Relaxed structures from a DFT study of interstitial H in amorphous In-Ga-Zn oxide (In:Ga:Zn = 3:1:1)

They can include metastable forms and reference structures, such as a clean host or a free molecule. Learned potentials proposed many of the starting structures, and made any amorphous part.

A periodic cell (Ga14HIn42O98Zn14, charge +1), relaxed in r2SCAN:
169
Lattice="13.0419 0 0 0 13.0419 0 0 0 13.0419" pbc="T T T"
In 4.761 0.719 0.005
O 3.078 4.291 0.114
In 7.941 12.578 0.102
O 1.595 6.944 0.299
In 6.859 9.642 0.359
O 9.965 12.242 0.399
O 11.412 1.492 0.743
O 9.049 9.493 0.708
In 5.069 4.459 0.772
O 5.031 6.57 0.888
In 3.314 8.142 0.919
O 7.501 4.489 0.955
O 11.327 4.583 1.022
O 6.273 11.592 1.029
O 5.669 2.462 1.13
In 12.8 6.188 1.062
O 1.478 2.432 1.265
Ga 9.467 4.854 1.327
In 1.489 11.095 1.305
In 12.557 2.96 1.705
O 3.91 0.501 1.849
O 8.118 1.002 1.76
Ga 7.469 2.798 1.943
In 6.966 6.817 1.93
Zn 2.338 4.117 1.973
In 9.97 10.755 2.017
O 9.159 6.559 2.055
O 3.328 10.301 2.148
O 6.641 8.832 2.387
O 0.97 12.805 2.35
In 10.147 1.184 2.473
O 9.31 3.342 2.451
O 0.602 4.769 2.489
In 4.832 11.74 2.49
Zn 2.153 1.135 2.578
O 4.081 4.248 2.732
O 3.136 7.44 2.849
O 0.22 10.302 2.833
O 12.298 7.161 2.981
In 4.75 2.066 3.235
O 10.892 12.327 3.171
O 8.334 11.422 3.338
O 11.687 2.312 3.536
Zn 10.119 7.409 3.464
O 10.392 9.336 3.526
Zn 7.501 0.248 3.594
O 6.654 2.779 3.628
O 6.332 6.058 3.814
In 12.858 12.127 3.843
O 5.634 0.128 3.851
In 3.525 9.182 3.907
Ga 0.018 5.758 3.952
In 4.161 5.944 4.004
O 2.918 1.876 4.137
In 12.367 9.079 4.138
In 7.184 9.852 4.1
Zn 10.369 3.684 4.337
O 5.155 10.502 4.312
O 9.096 0.822 4.568
O 11.576 5.161 4.818
H 6.614 7.397 5.03
In 6.68 4.274 5.068
O 1.523 5.772 5.076
In 9.779 11.836 5.087
O 8.725 3.962 5.327
O 2.009 9.648 5.258
Zn 12.397 1.935 5.364
O 9.63 7.303 5.429
O 3.805 7.558 5.38
Zn 5.011 12.146 5.471
O 0.381 0.199 5.581
O 4.686 4.6 5.575
O 6.72 8.233 5.56
O 11.789 11.103 5.564
O 12.806 7.896 5.728
O 8.365 10.4 5.885
O 3.166 12.432 5.945
O 0.917 2.838 5.964
In 2.341 1.302 6.114
In 1.816 7.683 6.118
Zn 8.778 5.699 6.159
O 10.925 2.597 6.372
Ga 1.177 4.538 6.428
In 11.393 6.584 6.443
In 8.989 1.812 6.462
Zn 4.994 8.509 6.52
Zn 8.612 8.596 6.522
Ga 2.636 10.818 6.576
O 6.327 12.803 6.649
O 4.166 2.121 6.856
O 7.016 2.506 6.934
Ga 12.831 11.982 6.872
O 7.071 5.553 7.059
Ga 4.182 3.962 7.201
O 4.269 10.199 7.202
O 9.36 12.785 7.159
Zn 7.706 11.649 7.298
Ga 5.697 1.273 7.417
O 12.795 5.204 7.45
O 10.045 5.421 7.616
O 1.096 10.872 7.57
O 2.483 4.43 7.693
O 1.725 7.374 8.127
In 11.235 3.68 8.181
O 4.665 7.713 8.296
O 8.346 8.054 8.34
O 12.18 12.903 8.294
O 1.903 1.237 8.539
In 7.406 3.945 8.457
O 11.423 7.763 8.504
O 9.293 2.761 8.632
O 5.249 4.234 8.681
In 6.553 6.899 8.66
O 6.9 10.865 8.88
Zn 1.625 3.162 8.967
In 13.017 6.483 9.101
In 10.282 12.549 9.142
O 5.318 0.939 9.198
In 4.956 9.879 9.193
O 12.744 2.721 9.255
O 9.978 10.499 9.256
In 9.716 6.576 9.373
Ga 3.022 7.594 9.432
Zn 1.278 10.337 9.447
Ga 0.04 0.893 9.638
In 3.345 0.268 9.745
Ga 11.157 9.192 9.715
O 7.868 5.633 9.847
O 11.369 5.284 9.974
O 2.97 9.395 9.959
O 8.545 0.26 10.08
In 8.163 9.577 10.077
O 1.563 12.125 10.129
Ga 8.759 2.049 10.309
O 6.324 8.409 10.252
In 6.541 12.484 10.299
O 7.104 2.964 10.376
O 12.783 9.571 10.405
O 4.547 11.602 10.425
In 4.825 3.333 10.509
O 2.627 3.869 10.491
O 1.134 7.033 10.643
O 11.444 0.302 10.772
O 3.78 6.683 10.84
O 9.814 8.255 10.775
O 0.822 1.222 11.396
O 3.783 1.677 11.459
O 9.551 3.079 11.605
O 7.509 10.876 11.669
In 11.289 4.285 11.819
In 7.829 4.524 11.75
O 5.715 4.843 11.785
In 2.188 5.6 11.751
Zn 3.551 10.455 11.844
In 5.545 7.165 11.862
Ga 1.278 12.539 11.891
O 6.548 0.586 12.051
In 0.434 8.461 12.056
In 1.882 2.752 12.215
O 0.308 4.392 12.335
O 9.544 5.587 12.489
Ga 11.478 0.015 12.629
O 4.774 9.091 12.707
O 2.868 12.154 12.767
O 7.394 7.538 12.886
In 9.632 7.702 12.894
O 1.933 9.585 12.909
O 12.936 11.875 12.881
O 11.788 7.61 12.951

A periodic cell (Ga14HIn42O98Zn14, charge +1), relaxed in HSE06:
169
Lattice="13.0419 0 0 0 13.0419 0 0 0 13.0419" pbc="T T T"
O 3.059 4.231 0.123
In 7.957 12.541 0.142
O 1.683 6.918 0.243
In 6.929 9.618 0.389
O 9.966 12.204 0.42
O 9.136 9.47 0.732
O 11.376 1.462 0.816
In 5.042 4.475 0.761
O 7.53 4.473 0.932
O 5.055 6.567 0.867
In 3.325 8.156 0.921
O 11.322 4.565 1.003
In 12.912 6.075 0.962
O 5.685 2.5 1.109
O 6.36 11.524 1.114
O 1.402 2.326 1.217
Ga 9.475 4.856 1.333
In 1.457 11.027 1.323
In 12.508 2.94 1.725
O 3.967 0.514 1.778
O 8.125 1.013 1.768
Ga 7.487 2.811 1.94
In 6.947 6.799 1.912
Zn 2.356 3.956 2.017
In 10.052 10.742 2.049
O 9.11 6.527 2.092
O 3.34 10.222 2.119
Zn 2.152 1.035 2.424
O 6.757 8.803 2.417
In 4.788 11.722 2.421
In 10.124 1.195 2.544
O 9.308 3.358 2.475
O 0.617 4.627 2.475
O 12.93 10.321 2.615
O 4.101 4.264 2.717
O 12.706 7.107 2.809
O 3.214 7.439 2.841
O 1.407 12.451 2.808
In 4.77 2.054 3.18
O 10.904 12.358 3.2
O 8.394 11.417 3.368
O 10.38 9.25 3.522
Zn 7.495 0.216 3.573
O 11.663 2.331 3.568
O 6.643 2.789 3.609
Zn 9.716 7.473 3.582
O 5.614 0.115 3.788
O 6.328 6.056 3.813
Ga 0.075 5.692 3.894
In 12.383 8.863 3.853
In 3.553 9.17 3.909
In 12.828 12.037 3.908
O 2.891 1.953 3.963
In 4.17 5.94 4.008
In 7.177 9.9 4.102
O 5.152 10.512 4.261
Zn 10.354 3.731 4.357
O 9.062 0.834 4.599
O 11.539 5.273 4.708
In 6.67 4.279 5.039
H 6.603 7.446 5.041
O 1.519 5.765 5.079
In 9.768 11.886 5.138
O 2.017 9.67 5.217
Zn 12.384 1.954 5.394
O 8.692 3.983 5.35
O 3.768 7.552 5.381
Zn 5.002 12.156 5.417
O 9.541 7.311 5.507
O 0.386 0.24 5.595
O 4.692 4.585 5.573
O 12.773 7.931 5.621
O 6.69 8.28 5.563
O 11.739 11.239 5.638
In 2.35 1.312 5.88
O 0.941 2.856 5.931
O 8.344 10.442 5.898
O 3.17 12.454 5.92
In 1.766 7.711 6.072
Zn 8.736 5.687 6.247
O 10.903 2.647 6.378
Ga 1.18 4.55 6.436
In 11.39 6.617 6.385
In 8.972 1.838 6.487
Zn 4.949 8.502 6.53
Ga 2.62 10.846 6.547
Zn 8.57 8.659 6.567
O 6.301 12.81 6.61
O 4.109 2.083 6.82
Ga 12.832 12.064 6.917
O 6.991 2.49 6.96
O 7.028 5.559 7.121
Ga 4.158 3.92 7.179
O 4.231 10.202 7.207
O 9.338 12.832 7.203
Zn 7.68 11.695 7.313
Ga 5.655 1.256 7.406
O 12.785 5.24 7.414
O 10.086 5.47 7.609
O 1.101 10.926 7.565
O 2.478 4.423 7.697
O 1.728 7.393 8.079
In 11.213 3.72 8.187
O 4.693 7.723 8.304
O 8.349 8.075 8.37
O 12.171 12.948 8.354
In 7.348 3.936 8.476
O 11.428 7.795 8.484
O 9.267 2.812 8.63
O 1.833 1.234 8.715
O 5.205 4.142 8.674
In 6.572 6.931 8.693
O 6.899 10.877 8.899
Zn 1.622 3.163 8.965
In 13.015 6.521 9.063
O 5.296 0.87 9.174
In 4.946 9.898 9.194
In 10.279 12.566 9.183
O 12.707 2.785 9.275
O 9.984 10.522 9.293
In 9.721 6.601 9.364
Ga 3.029 7.589 9.4
Zn 1.292 10.33 9.436
Ga 0.032 0.966 9.665
Ga 11.162 9.205 9.713
In 3.339 0.25 9.777
O 7.877 5.642 9.851
O 2.985 9.374 9.945
O 11.37 5.336 9.97
O 8.539 0.295 10.081
In 8.167 9.596 10.098
O 1.649 12.046 10.222
Ga 8.751 2.081 10.305
O 6.33 8.435 10.258
In 6.547 12.48 10.313
O 7.09 2.978 10.399
O 12.796 9.543 10.4
In 4.793 3.374 10.531
O 2.616 3.875 10.506
O 4.568 11.59 10.458
O 1.172 6.997 10.593
O 11.43 0.303 10.822
O 3.825 6.669 10.796
O 9.823 8.265 10.769
O 0.801 1.214 11.425
O 3.792 1.695 11.449
O 9.559 3.128 11.577
In 2.257 5.599 11.726
O 7.54 10.865 11.698
In 11.272 4.35 11.805
In 7.828 4.545 11.751
O 5.709 4.848 11.791
In 5.548 7.211 11.863
Zn 3.542 10.472 11.867
Ga 1.279 12.54 11.93
In 0.462 8.407 12.021
O 6.579 0.539 12.078
In 1.838 2.764 12.199
O 0.3 4.437 12.335
O 9.539 5.614 12.505
Ga 11.455 0.02 12.669
O 4.784 9.092 12.726
O 2.832 12.127 12.837
O 11.842 7.515 12.896
O 7.407 7.556 12.884
In 9.688 7.711 12.879
O 1.903 9.557 12.911
In 4.811 0.822 13.018
O 12.962 11.974 13.009

A periodic cell (Ga14HIn42O98Zn14, charge +1), relaxed in r2SCAN:
169
Lattice="13.0419 0 0 0 13.0419 0 0 0 13.0419" pbc="T T T"
In 7.957 12.569 0.121
O 3.045 4.226 0.157
O 1.693 6.92 0.223
In 6.876 9.655 0.357
O 9.981 12.212 0.396
O 9.096 9.473 0.732
O 11.379 1.482 0.798
In 5.045 4.44 0.759
O 5.031 6.559 0.838
In 3.343 8.14 0.915
O 7.459 4.545 0.994
O 11.322 4.59 1.038
In 12.928 6.083 0.969
O 6.229 11.615 1.01
O 5.686 2.454 1.126
O 1.412 2.289 1.253
In 1.459 10.998 1.314
Ga 9.47 4.869 1.353
In 12.519 2.956 1.724
O 3.92 0.505 1.827
O 8.104 1.004 1.771
In 6.942 6.81 1.823
Ga 7.453 2.814 1.963
Zn 2.364 3.923 2.042
In 10.082 10.736 2.02
O 9.099 6.555 2.096
O 3.343 10.166 2.086
O 9.282 3.351 2.449
O 6.646 8.808 2.355
Zn 2.117 1.018 2.504
In 10.109 1.213 2.534
O 0.642 4.637 2.492
O 12.836 10.339 2.525
In 4.757 11.716 2.467
O 4.108 4.255 2.744
O 12.725 7.139 2.811
O 3.155 7.399 2.842
O 1.499 12.367 2.868
In 4.749 2.039 3.201
O 10.898 12.371 3.195
O 8.355 11.372 3.311
O 10.368 9.275 3.543
Zn 7.489 0.156 3.55
O 11.662 2.338 3.571
O 6.614 2.825 3.637
Zn 9.716 7.499 3.581
O 5.619 0.118 3.833
O 6.29 6.096 3.849
Ga 0.101 5.726 3.902
In 12.391 8.907 3.869
In 3.568 9.139 3.9
In 12.835 12.042 3.885
O 2.86 1.965 4.019
In 3.97 5.883 4.082
In 7.165 9.828 4.113
O 5.132 10.526 4.264
Zn 10.394 3.735 4.39
H 6.482 6.87 4.459
O 9.043 0.816 4.576
O 11.575 5.273 4.721
O 1.594 5.758 5.063
In 9.776 11.852 5.106
In 6.636 4.169 5.198
O 1.984 9.705 5.157
O 8.711 3.984 5.324
Zn 12.393 1.94 5.388
O 3.767 7.569 5.4
O 9.552 7.322 5.495
O 6.737 8.267 5.501
Zn 5.028 12.135 5.463
O 0.386 0.239 5.589
O 4.649 4.609 5.623
O 12.793 7.906 5.604
O 11.773 11.186 5.602
O 8.375 10.469 5.908
In 2.336 1.323 5.972
O 0.918 2.868 5.973
O 3.198 12.478 5.973
In 1.777 7.76 6.087
Zn 8.731 5.71 6.19
O 10.914 2.655 6.355
Ga 1.18 4.567 6.443
In 11.373 6.638 6.398
In 8.983 1.829 6.463
Zn 5.091 8.496 6.453
Zn 8.434 8.627 6.526
Ga 2.628 10.843 6.511
O 6.289 12.821 6.686
O 4.108 2.135 6.854
O 6.976 2.53 6.913
Ga 12.84 12.032 6.894
O 7.035 5.521 7.083
O 4.246 10.181 7.136
O 9.356 12.843 7.191
Ga 4.136 3.968 7.253
Zn 7.709 11.693 7.304
Ga 5.644 1.293 7.422
O 12.774 5.247 7.405
O 1.11 10.894 7.546
O 10.049 5.444 7.597
O 2.45 4.472 7.747
O 1.697 7.431 8.089
In 11.221 3.716 8.183
O 4.661 7.718 8.242
O 12.183 12.929 8.326
O 8.326 8.051 8.355
In 7.392 3.94 8.489
O 11.418 7.784 8.46
O 1.842 1.24 8.636
O 9.278 2.775 8.628
O 5.235 4.193 8.705
In 6.529 6.904 8.66
O 6.902 10.887 8.879
Zn 1.608 3.167 8.988
In 13.008 6.51 9.07
In 4.945 9.896 9.127
O 5.293 1.005 9.223
In 10.286 12.561 9.16
O 12.712 2.764 9.282
In 9.702 6.596 9.348
O 9.976 10.514 9.263
Ga 3.032 7.59 9.377
Zn 1.292 10.321 9.418
Ga 0.041 0.931 9.652
Ga 11.159 9.202 9.687
In 3.323 0.255 9.756
O 7.857 5.641 9.857
O 2.986 9.383 9.936
O 11.357 5.317 9.968
O 8.552 0.271 10.092
In 8.155 9.581 10.072
O 6.304 8.438 10.219
O 1.595 12.063 10.185
Ga 8.776 2.056 10.322
In 6.546 12.492 10.296
O 7.118 2.957 10.395
O 12.798 9.535 10.372
O 4.557 11.609 10.397
In 4.857 3.236 10.516
O 2.649 3.823 10.51
O 1.18 6.974 10.595
O 11.444 0.302 10.805
O 3.826 6.655 10.759
O 9.825 8.263 10.756
O 0.814 1.208 11.409
O 3.777 1.629 11.491
O 9.556 3.107 11.606
In 2.276 5.567 11.713
O 7.525 10.876 11.68
In 11.281 4.33 11.821
In 7.814 4.541 11.766
O 5.695 4.801 11.781
In 5.546 7.188 11.82
Zn 3.547 10.44 11.816
Ga 1.308 12.538 11.923
O 6.583 0.59 12.045
In 0.463 8.399 12.006
In 1.881 2.723 12.226
O 0.307 4.407 12.362
O 9.526 5.596 12.525
Ga 11.472 0.036 12.657
O 4.784 9.087 12.679
O 7.408 7.559 12.825
O 2.89 12.121 12.799
O 11.833 7.505 12.882
In 9.681 7.717 12.867
O 1.913 9.571 12.863
In 4.796 0.658 13.04
O 12.992 11.999 13.022

A periodic cell (Ga14HIn42O98Zn14, charge +1), relaxed in r2SCAN:
169
Lattice="13.0419 0 0 0 13.0419 0 0 0 13.0419" pbc="T T T"
In 4.743 0.664 0.015
O 3.079 4.258 0.119
In 7.934 12.591 0.1
O 1.668 6.926 0.246
In 6.866 9.648 0.349
O 9.95 12.221 0.389
O 9.065 9.465 0.709
O 11.392 1.464 0.771
In 5.067 4.438 0.765
O 5.036 6.556 0.859
In 3.322 8.153 0.918
O 7.47 4.52 0.992
O 11.334 4.551 1.028
In 12.897 6.086 0.981
O 6.248 11.604 1.01
O 5.67 2.442 1.149
O 1.473 2.356 1.238
In 1.483 11.088 1.297
Ga 9.484 4.849 1.351
In 12.557 2.912 1.717
O 8.108 0.997 1.777
In 6.952 6.814 1.834
O 3.902 0.479 1.867
Ga 7.462 2.804 1.971
Zn 2.367 4.013 1.979
In 9.961 10.746 2.02
O 9.112 6.542 2.088
O 3.321 10.27 2.133
O 6.65 8.811 2.361
O 1.001 12.743 2.444
In 10.132 1.18 2.507
O 9.295 3.336 2.454
O 0.635 4.648 2.485
In 4.825 11.721 2.494
Zn 2.146 1.105 2.599
O 4.098 4.261 2.746
O 0.124 10.296 2.73
O 12.608 7.106 2.84
O 3.148 7.428 2.842
In 4.757 2.043 3.228
O 10.869 12.31 3.18
O 8.312 11.362 3.336
O 10.413 9.283 3.49
Zn 7.505 0.175 3.576
O 11.672 2.309 3.557
O 6.625 2.828 3.644
Zn 9.789 7.49 3.552
O 5.641 0.125 3.858
Ga 0.085 5.706 3.91
O 6.301 6.1 3.852
In 12.412 8.896 3.916
In 3.537 9.167 3.907
In 12.83 12.05 3.884
O 2.914 1.917 4.125
In 3.986 5.895 4.075
In 7.15 9.801 4.141
O 5.134 10.517 4.293
Zn 10.393 3.706 4.369
H 6.493 6.87 4.47
O 9.071 0.807 4.579
O 11.591 5.216 4.762
O 1.592 5.751 5.057
In 9.776 11.837 5.114
In 6.651 4.173 5.204
O 1.996 9.687 5.213
O 8.725 3.977 5.323
Zn 12.406 1.923 5.37
O 3.777 7.568 5.392
O 9.582 7.32 5.472
O 6.742 8.239 5.521
Zn 5.023 12.139 5.481
O 0.402 0.211 5.587
O 4.667 4.62 5.621
O 12.805 7.886 5.642
O 11.763 11.176 5.61
O 8.383 10.446 5.916
O 0.915 2.854 5.977
O 3.184 12.454 5.962
In 2.336 1.31 6.096
In 1.794 7.734 6.104
Zn 8.748 5.71 6.173
O 10.928 2.626 6.356
Ga 1.181 4.555 6.436
In 11.384 6.614 6.408
In 8.998 1.818 6.467
Zn 5.09 8.487 6.462
Zn 8.452 8.601 6.528
Ga 2.638 10.828 6.552
O 6.3 12.816 6.692
O 4.146 2.144 6.865
O 6.999 2.527 6.92
Ga 12.839 12.013 6.894
O 7.057 5.519 7.082
O 4.264 10.177 7.158
O 9.348 12.83 7.197
Ga 4.156 3.978 7.251
Zn 7.706 11.671 7.307
Ga 5.671 1.293 7.431
O 12.787 5.234 7.423
O 10.05 5.435 7.598
O 1.104 10.882 7.561
O 2.462 4.463 7.729
O 1.705 7.411 8.105
In 11.232 3.705 8.173
O 4.662 7.707 8.251
O 12.176 12.924 8.317
O 8.329 8.043 8.36
In 7.412 3.939 8.491
O 11.42 7.776 8.475
O 1.881 1.241 8.556
O 9.294 2.763 8.634
O 5.252 4.214 8.708
In 6.532 6.893 8.664
O 6.902 10.88 8.885
Zn 1.618 3.163 8.976
In 13.011 6.503 9.086
In 4.953 9.886 9.144
O 5.303 1 9.226
In 10.275 12.555 9.157
O 12.73 2.752 9.265
O 9.976 10.507 9.271
In 9.709 6.589 9.351
Ga 3.035 7.59 9.389
Zn 1.287 10.318 9.428
Ga 0.017 0.925 9.645
In 3.328 0.262 9.745
Ga 11.16 9.197 9.698
O 7.867 5.635 9.86
O 2.984 9.384 9.944
O 11.359 5.3 9.969
O 8.544 0.262 10.113
In 8.155 9.576 10.076
O 1.586 12.089 10.141
O 6.304 8.426 10.231
Ga 8.782 2.048 10.325
In 6.534 12.489 10.301
O 7.124 2.953 10.394
O 12.796 9.541 10.386
O 4.547 11.606 10.398
In 4.859 3.253 10.516
O 2.647 3.833 10.494
O 1.166 7.001 10.613
O 11.424 0.324 10.787
O 3.817 6.66 10.777
O 9.823 8.257 10.763
O 0.819 1.215 11.381
O 3.771 1.642 11.479
O 9.558 3.095 11.614
In 2.252 5.58 11.713
O 7.51 10.876 11.674
In 11.288 4.308 11.82
In 7.826 4.534 11.766
O 5.71 4.808 11.784
In 5.541 7.174 11.834
Zn 3.544 10.442 11.815
Ga 1.278 12.532 11.885
In 0.458 8.426 12.034
O 6.531 0.591 12.052
In 1.89 2.732 12.212
O 0.317 4.417 12.341
O 9.537 5.585 12.527
Ga 11.463 0.007 12.639
O 4.776 9.087 12.694
O 7.405 7.543 12.83
O 2.87 12.146 12.768
O 11.824 7.526 12.901
In 9.675 7.704 12.868
O 1.927 9.585 12.889
O 12.939 11.894 12.892

A periodic cell (Ga14HIn42O98Zn14, charge +1), relaxed in HSE06:
169
Lattice="13.0419 0 0 0 13.0419 0 0 0 13.0419" pbc="T T T"
O 3.056 4.227 0.128
In 7.952 12.557 0.129
O 1.693 6.915 0.238
In 6.912 9.634 0.364
O 9.955 12.203 0.421
O 9.121 9.457 0.72
O 11.373 1.454 0.825
In 5.04 4.465 0.761
O 5.061 6.561 0.851
In 3.326 8.16 0.922
O 7.495 4.504 0.96
O 11.319 4.569 1.014
In 12.924 6.067 0.957
O 5.678 2.486 1.123
O 6.324 11.552 1.07
O 1.396 2.318 1.217
Ga 9.47 4.862 1.345
In 1.464 11.019 1.323
In 12.502 2.938 1.727
O 3.959 0.495 1.791
O 8.114 1.013 1.78
In 6.955 6.821 1.825
Ga 7.478 2.82 1.965
Zn 2.359 3.939 2.017
In 10.016 10.732 2.048
O 9.077 6.522 2.116
O 3.339 10.201 2.108
Zn 2.146 1.029 2.424
O 6.72 8.8 2.371
In 4.792 11.707 2.43
In 10.116 1.187 2.55
O 9.298 3.354 2.467
O 0.624 4.617 2.478
O 12.952 10.31 2.616
O 4.099 4.287 2.729
O 12.722 7.094 2.802
O 3.205 7.427 2.841
O 1.402 12.448 2.807
In 4.774 2.038 3.17
O 10.889 12.338 3.202
O 8.356 11.359 3.355
O 10.397 9.244 3.505
Zn 7.502 0.15 3.557
O 11.655 2.325 3.571
O 6.609 2.848 3.62
Zn 9.7 7.488 3.588
O 5.623 0.12 3.794
In 12.395 8.849 3.841
Ga 0.096 5.69 3.897
O 6.303 6.102 3.858
In 3.556 9.159 3.91
In 12.824 12.022 3.905
O 2.89 1.97 3.95
In 4.023 5.9 4.069
In 7.154 9.826 4.135
O 5.135 10.522 4.243
Zn 10.369 3.73 4.369
H 6.495 6.87 4.464
O 9.053 0.809 4.599
O 11.576 5.251 4.727
O 1.571 5.751 5.066
In 9.776 11.863 5.14
In 6.643 4.145 5.213
O 2.012 9.679 5.204
O 8.7 3.973 5.346
Zn 12.39 1.951 5.395
O 3.764 7.557 5.392
Zn 5.019 12.145 5.424
O 9.56 7.304 5.503
O 6.738 8.278 5.516
O 0.393 0.241 5.591
O 4.667 4.592 5.611
O 12.795 7.899 5.599
O 11.757 11.239 5.64
In 2.351 1.31 5.862
O 0.947 2.86 5.925
O 8.389 10.47 5.919
O 3.185 12.462 5.924
In 1.777 7.733 6.086
Zn 8.732 5.696 6.218
O 10.91 2.64 6.383
Ga 1.173 4.553 6.438
In 11.386 6.623 6.387
In 8.983 1.824 6.486
Zn 5.075 8.49 6.46
Zn 8.449 8.624 6.524
Ga 2.638 10.844 6.533
O 6.3 12.819 6.63
O 4.097 2.092 6.819
O 6.969 2.514 6.923
Ga 12.848 12.064 6.918
O 7.034 5.512 7.114
Ga 4.127 3.921 7.219
O 4.247 10.181 7.165
O 9.344 12.854 7.223
Zn 7.694 11.693 7.305
Ga 5.637 1.262 7.409
O 12.782 5.242 7.413
O 10.074 5.457 7.6
O 1.12 10.926 7.559
O 2.453 4.432 7.721
O 1.723 7.39 8.085
In 11.205 3.721 8.188
O 4.696 7.709 8.253
O 8.342 8.058 8.364
O 12.178 12.934 8.36
In 7.357 3.928 8.502
O 11.43 7.787 8.47
O 9.254 2.797 8.631
O 1.825 1.232 8.727
O 5.207 4.125 8.687
In 6.564 6.925 8.668
O 6.902 10.886 8.892
Zn 1.605 3.159 8.981
In 13.011 6.515 9.067
In 4.949 9.902 9.147
O 5.291 0.904 9.184
In 10.279 12.564 9.186
O 12.693 2.78 9.282
In 9.711 6.6 9.343
O 9.982 10.521 9.296
Ga 3.062 7.583 9.361
Zn 1.297 10.318 9.426
Ga 0.024 0.962 9.671
Ga 11.162 9.202 9.694
In 3.331 0.246 9.781
O 7.865 5.641 9.851
O 2.998 9.365 9.921
O 11.354 5.331 9.968
O 8.543 0.289 10.104
In 8.16 9.589 10.078
O 6.312 8.441 10.228
O 1.654 12.028 10.228
Ga 8.755 2.074 10.321
In 6.545 12.48 10.306
O 7.095 2.97 10.411
O 12.797 9.53 10.384
O 4.567 11.591 10.429
In 4.803 3.334 10.541
O 2.619 3.859 10.513
O 1.153 6.977 10.605
O 11.425 0.303 10.827
O 3.826 6.656 10.767
O 9.826 8.26 10.751
O 0.8 1.204 11.428
O 3.785 1.677 11.465
O 9.553 3.135 11.586
In 2.264 5.594 11.718
O 7.538 10.865 11.685
In 11.268 4.355 11.811
In 7.819 4.553 11.759
O 5.701 4.83 11.79
In 5.537 7.215 11.834
Zn 3.537 10.461 11.837
Ga 1.282 12.531 11.931
In 0.462 8.402 12.013
O 6.569 0.55 12.067
In 1.838 2.755 12.203
O 0.293 4.429 12.343
O 9.528 5.614 12.524
Ga 11.454 0.013 12.675
O 4.776 9.084 12.707
O 7.408 7.564 12.827
In 9.698 7.72 12.848
O 2.849 12.125 12.826
O 11.843 7.506 12.893
O 1.9 9.56 12.894
In 4.798 0.769 13.024
O 12.965 11.97 13.012
